Relaxed structures from a DFT study of CH3CH(CH3)NH adsorbed on Al/Ni-terminated NiAl(110)

They can include metastable forms and reference structures, such as a clean host or a free molecule. Learned potentials proposed many of the starting structures, and made any amorphous part.

A slab (Al32C3H8NNi32), relaxed in rev-vdW-DF2 with the first 32 atoms held:
76
Lattice="9.9787 0 0 -3.3262 9.408 0 0 0 25" pbc="T T F"
Ni 0 0 6
Al 2.495 0 6
Ni 4.989 0 6
Al 7.484 0 6
Al -0.832 2.352 6
Ni 1.663 2.352 6
Al 4.158 2.352 6
Ni 6.652 2.352 6
Ni -1.663 4.704 6
Al 0.832 4.704 6
Ni 3.326 4.704 6
Al 5.821 4.704 6
Al -2.495 7.056 6
Ni 0 7.056 6
Al 2.495 7.056 6
Ni 4.989 7.056 6
Al 0.832 1.176 8.037
Ni 3.326 1.176 8.037
Al 5.821 1.176 8.037
Ni 8.316 1.176 8.037
Ni 0 3.528 8.037
Al 2.495 3.528 8.037
Ni 4.989 3.528 8.037
Al 7.484 3.528 8.037
Al -0.832 5.88 8.037
Ni 1.663 5.88 8.037
Al 4.158 5.88 8.037
Ni 6.653 5.88 8.037
Ni -1.663 8.232 8.037
Al 0.832 8.232 8.037
Ni 3.326 8.232 8.037
Al 5.821 8.232 8.037
Ni 5.01 0.03 10.001
Al 7.503 0.003 10.048
Al -0.827 2.345 10.048
Ni 1.669 2.348 10.026
Ni 6.663 2.349 10.022
Al 4.157 2.358 10.047
Ni 3.315 4.706 10.027
Al 5.801 4.678 10.018
Ni 4.991 7.046 10.018
Al 2.5 7.067 10.036
Al 0.829 4.69 10.057
Ni 8.308 4.719 10.075
Ni -0.012 7.023 10.088
Al -2.481 7.058 10.102
Ni -3.287 9.391 10.069
Al -0.826 9.392 10.094
Ni 6.531 5.787 11.919
Ni 1.668 5.902 11.944
Ni 3.365 1.223 11.982
Ni 8.328 1.181 11.983
Ni -0.008 3.495 11.982
Ni 4.974 3.525 11.979
Al 0.895 8.289 12.044
Ni 3.344 8.25 11.971
Ni -1.691 8.245 12.126
Al 5.792 8.229 12.107
Al 0.854 1.183 12.161
Al 5.84 1.191 12.169
Al 2.481 3.542 12.168
Al 7.474 3.508 12.161
Al 4.117 5.882 12.162
Al -0.804 5.819 12.254
N -1.222 7.01 13.711
H 6.876 6.275 14.236
H -0.378 7.346 14.195
C -2.216 6.683 14.769
H 6.908 8.683 14.875
H -1.399 4.693 15.124
C -2.636 7.926 15.545
C -1.664 5.599 15.692
H -1.765 8.381 16.045
H -0.756 5.953 16.207
H 6.598 7.673 16.315
H 7.574 5.324 16.458

A slab (Al32C3H8NNi32), relaxed in rev-vdW-DF2 with the first 32 atoms held:
76
Lattice="9.9787 0 0 -3.3262 9.408 0 0 0 25" pbc="T T F"
Ni 0 0 6
Al 2.495 0 6
Ni 4.989 0 6
Al 7.484 0 6
Al -0.832 2.352 6
Ni 1.663 2.352 6
Al 4.158 2.352 6
Ni 6.652 2.352 6
Ni -1.663 4.704 6
Al 0.832 4.704 6
Ni 3.326 4.704 6
Al 5.821 4.704 6
Al -2.495 7.056 6
Ni 0 7.056 6
Al 2.495 7.056 6
Ni 4.989 7.056 6
Al 0.832 1.176 8.037
Ni 3.326 1.176 8.037
Al 5.821 1.176 8.037
Ni 8.316 1.176 8.037
Ni 0 3.528 8.037
Al 2.495 3.528 8.037
Ni 4.989 3.528 8.037
Al 7.484 3.528 8.037
Al -0.832 5.88 8.037
Ni 1.663 5.88 8.037
Al 4.158 5.88 8.037
Ni 6.653 5.88 8.037
Ni -1.663 8.232 8.037
Al 0.832 8.232 8.037
Ni 3.326 8.232 8.037
Al 5.821 8.232 8.037
Ni -1.655 4.695 10.026
Al 0.835 4.685 10.048
Ni 3.334 4.705 10.014
Al 5.841 4.735 10.011
Ni -0.019 7.029 10.004
Al 2.488 7.046 10.037
Ni 4.984 7.064 10.03
Al 7.48 7.055 10.048
Ni -3.323 9.403 10.025
Al 2.51 -0.001 10.091
Ni 5.016 0.017 10.083
Al 7.496 0.007 10.053
Al -0.825 2.35 10.05
Ni 1.69 2.325 10.07
Al 4.159 2.336 10.101
Ni 6.635 2.354 10.077
Ni 5.044 3.676 11.902
Ni 3.316 8.222 11.941
Ni 8.338 1.184 11.982
Ni 0.001 3.516 11.984
Ni 1.652 5.859 11.969
Ni 6.654 5.894 11.979
Ni -1.691 8.184 11.982
Ni 3.287 1.19 12.115
Al 2.495 3.559 12.121
Al 0.805 8.162 12.056
Al 0.826 1.155 12.16
Al 7.498 3.538 12.168
Al -0.837 5.861 12.17
Al 4.142 5.909 12.169
Al 5.807 8.236 12.171
Al 5.882 1.161 12.258
N 4.598 1.276 13.691
H 4.541 2.231 14.068
H 1.283 8.723 14.427
C 4.527 0.342 14.844
H 2.358 0.248 14.889
H 6.667 0.415 15.229
C 3.193 0.463 15.573
C 5.721 0.558 15.772
H 3.062 1.483 15.97
H 5.711 1.582 16.182
H -0.181 9.166 16.416
H 2.366 9.262 16.617

A slab (Al32C3H8NNi32), relaxed in rev-vdW-DF2 with the first 32 atoms held:
76
Lattice="9.9787 0 0 -3.3262 9.408 0 0 0 25" pbc="T T F"
Ni 0 0 6
Al 2.495 0 6
Ni 4.989 0 6
Al 7.484 0 6
Al -0.832 2.352 6
Ni 1.663 2.352 6
Al 4.158 2.352 6
Ni 6.652 2.352 6
Ni -1.663 4.704 6
Al 0.832 4.704 6
Ni 3.326 4.704 6
Al 5.821 4.704 6
Al -2.495 7.056 6
Ni 0 7.056 6
Al 2.495 7.056 6
Ni 4.989 7.056 6
Al 0.832 1.176 8.037
Ni 3.326 1.176 8.037
Al 5.821 1.176 8.037
Ni 8.316 1.176 8.037
Ni 0 3.528 8.037
Al 2.495 3.528 8.037
Ni 4.989 3.528 8.037
Al 7.484 3.528 8.037
Al -0.832 5.88 8.037
Ni 1.663 5.88 8.037
Al 4.158 5.88 8.037
Ni 6.653 5.88 8.037
Ni -1.663 8.232 8.037
Al 0.832 8.232 8.037
Ni 3.326 8.232 8.037
Al 5.821 8.232 8.037
Ni 5 0.015 10.049
Al -0.828 2.353 10.037
Ni 1.664 2.35 10.016
Al 4.158 2.353 10.041
Ni 3.294 4.727 10.009
Al 5.82 4.704 10.041
Ni 8.305 4.689 10.049
Ni 0.001 7.055 10.04
Ni 4.991 7.056 10.016
Ni -3.294 9.385 10.007
Al 4.158 9.404 10.037
Ni 6.654 2.351 10.131
Al 0.819 4.705 10.058
Al -2.488 7.044 10.058
Al 2.489 7.068 10.058
Al -0.819 9.406 10.058
Ni 8.42 1.102 11.884
Ni 4.88 3.605 11.899
Ni 3.353 1.193 11.976
Ni -0.028 3.51 11.974
Ni 6.646 5.849 11.976
Ni 1.645 5.893 11.979
Ni -1.643 8.218 11.98
Ni 3.334 8.265 11.974
Al 2.452 3.535 12.146
Al 4.137 5.918 12.146
Al 0.867 1.166 12.153
Al -0.843 5.861 12.172
Al 0.845 8.249 12.172
Al 5.842 8.202 12.153
Al 5.854 1.223 12.324
Al 7.45 3.481 12.325
N 6.678 2.334 13.804
H 7.435 1.798 14.257
H 5.034 3.495 14.35
C 5.83 2.933 14.881
H 4.546 1.19 15.091
H 7.045 4.724 15.094
C 5.176 1.84 15.72
C 6.641 3.913 15.721
H 5.939 1.213 16.208
H 7.487 3.401 16.21
H 4.54 2.278 16.504
H 6.016 4.365 16.505

A slab (Al32C3H8NNi32), relaxed in rev-vdW-DF2 with the first 32 atoms held:
76
Lattice="9.9787 0 0 -3.3262 9.408 0 0 0 25" pbc="T T F"
Ni 0 0 6
Al 2.495 0 6
Ni 4.989 0 6
Al 7.484 0 6
Al -0.832 2.352 6
Ni 1.663 2.352 6
Al 4.158 2.352 6
Ni 6.652 2.352 6
Ni -1.663 4.704 6
Al 0.832 4.704 6
Ni 3.326 4.704 6
Al 5.821 4.704 6
Al -2.495 7.056 6
Ni 0 7.056 6
Al 2.495 7.056 6
Ni 4.989 7.056 6
Al 0.832 1.176 8.037
Ni 3.326 1.176 8.037
Al 5.821 1.176 8.037
Ni 8.316 1.176 8.037
Ni 0 3.528 8.037
Al 2.495 3.528 8.037
Ni 4.989 3.528 8.037
Al 7.484 3.528 8.037
Al -0.832 5.88 8.037
Ni 1.663 5.88 8.037
Al 4.158 5.88 8.037
Ni 6.653 5.88 8.037
Ni -1.663 8.232 8.037
Al 0.832 8.232 8.037
Ni 3.326 8.232 8.037
Al 5.821 8.232 8.037
Ni 0.006 -0.001 10.026
Al 2.495 0.001 10.047
Al 4.135 2.317 10.005
Ni 1.655 2.351 10.03
Al 0.841 4.71 10.037
Ni 3.331 4.695 10.01
Ni 0.02 7.08 10.005
Al 2.515 7.058 10.045
Ni 1.675 9.4 10.024
Al 9.145 2.339 10.052
Ni 6.648 2.374 10.086
Al 5.842 4.712 10.111
Ni 8.31 4.671 10.086
Al -2.489 7.042 10.091
Ni 5.023 7.045 10.065
Al 4.163 9.405 10.051
Ni 4.858 3.412 11.892
Ni 0.01 3.536 11.944
Ni 3.315 1.164 11.977
Ni 8.322 1.154 11.984
Ni 1.679 5.896 11.962
Ni 3.344 8.232 11.981
Ni -1.621 8.274 11.984
Al -0.778 5.923 12.056
Al 4.131 5.871 12.105
Ni 6.654 5.922 12.13
Al 0.828 1.185 12.173
Al 5.821 1.153 12.162
Al 2.464 3.532 12.168
Al 0.854 8.241 12.166
Al 5.845 8.243 12.162
Al 7.546 3.478 12.289
N 6.841 4.579 13.708
H 5.863 4.277 13.84
H -0.999 6.224 14.634
H -0.541 4.491 14.688
C 7.325 4.887 15.087
C -1.183 5.26 15.143
H 6.58 6.921 15.161
H 7.191 3.956 15.672
H 5.388 5.701 15.683
C 6.454 5.976 15.713
H -0.872 5.391 16.191
H 6.736 6.143 16.763

A slab (Al32C3H8NNi32), relaxed in rev-vdW-DF2 with the first 32 atoms held:
76
Lattice="9.9787 0 0 -3.3262 9.408 0 0 0 25" pbc="T T F"
Ni 0 0 6
Al 2.495 0 6
Ni 4.989 0 6
Al 7.484 0 6
Al -0.832 2.352 6
Ni 1.663 2.352 6
Al 4.158 2.352 6
Ni 6.652 2.352 6
Ni -1.663 4.704 6
Al 0.832 4.704 6
Ni 3.326 4.704 6
Al 5.821 4.704 6
Al -2.495 7.056 6
Ni 0 7.056 6
Al 2.495 7.056 6
Ni 4.989 7.056 6
Al 0.832 1.176 8.037
Ni 3.326 1.176 8.037
Al 5.821 1.176 8.037
Ni 8.316 1.176 8.037
Ni 0 3.528 8.037
Al 2.495 3.528 8.037
Ni 4.989 3.528 8.037
Al 7.484 3.528 8.037
Al -0.832 5.88 8.037
Ni 1.663 5.88 8.037
Al 4.158 5.88 8.037
Ni 6.653 5.88 8.037
Ni -1.663 8.232 8.037
Al 0.832 8.232 8.037
Ni 3.326 8.232 8.037
Al 5.821 8.232 8.037
Ni 4.96 0.022 10.01
Ni 6.654 2.35 10.014
Ni 1.664 2.352 10.042
Ni -1.633 4.682 10.006
Ni 3.335 4.718 10.048
Al 5.817 4.697 10.033
Al -2.49 7.061 10.033
Ni 0.003 7.054 10.013
Al 2.499 7.059 10.047
Al 4.157 9.404 10.043
Ni 6.641 9.395 10.049
Al 2.481 0.002 10.056
Al -0.826 2.341 10.058
Al 4.151 2.364 10.056
Al 0.843 4.702 10.057
Ni 4.994 7.05 10.149
Ni 6.755 5.808 11.872
Ni 3.233 8.307 11.916
Ni 8.304 1.149 11.978
Ni 3.306 1.19 11.978
Ni 0.017 3.515 11.98
Ni 4.992 3.564 11.972
Ni 1.685 5.899 11.976
Ni -1.699 8.218 11.971
Al 5.797 1.219 12.136
Al 7.502 3.5 12.15
Al -0.799 5.873 12.149
Al 0.784 8.242 12.128
Al 0.816 1.159 12.173
Al 2.506 3.548 12.176
Al 5.768 8.2 12.34
Al 4.171 5.93 12.355
N 5.135 6.942 13.828
H 5.987 6.374 13.991
H 3.111 8.704 14.548
H 2.533 7.045 14.844
C 4.664 7.337 15.201
C 3.225 7.822 15.202
H 5.552 9.318 15.217
H 4.716 6.421 15.82
H 6.656 8.03 15.77
C 5.612 8.379 15.793
H 2.928 8.114 16.221
H 5.345 8.6 16.837
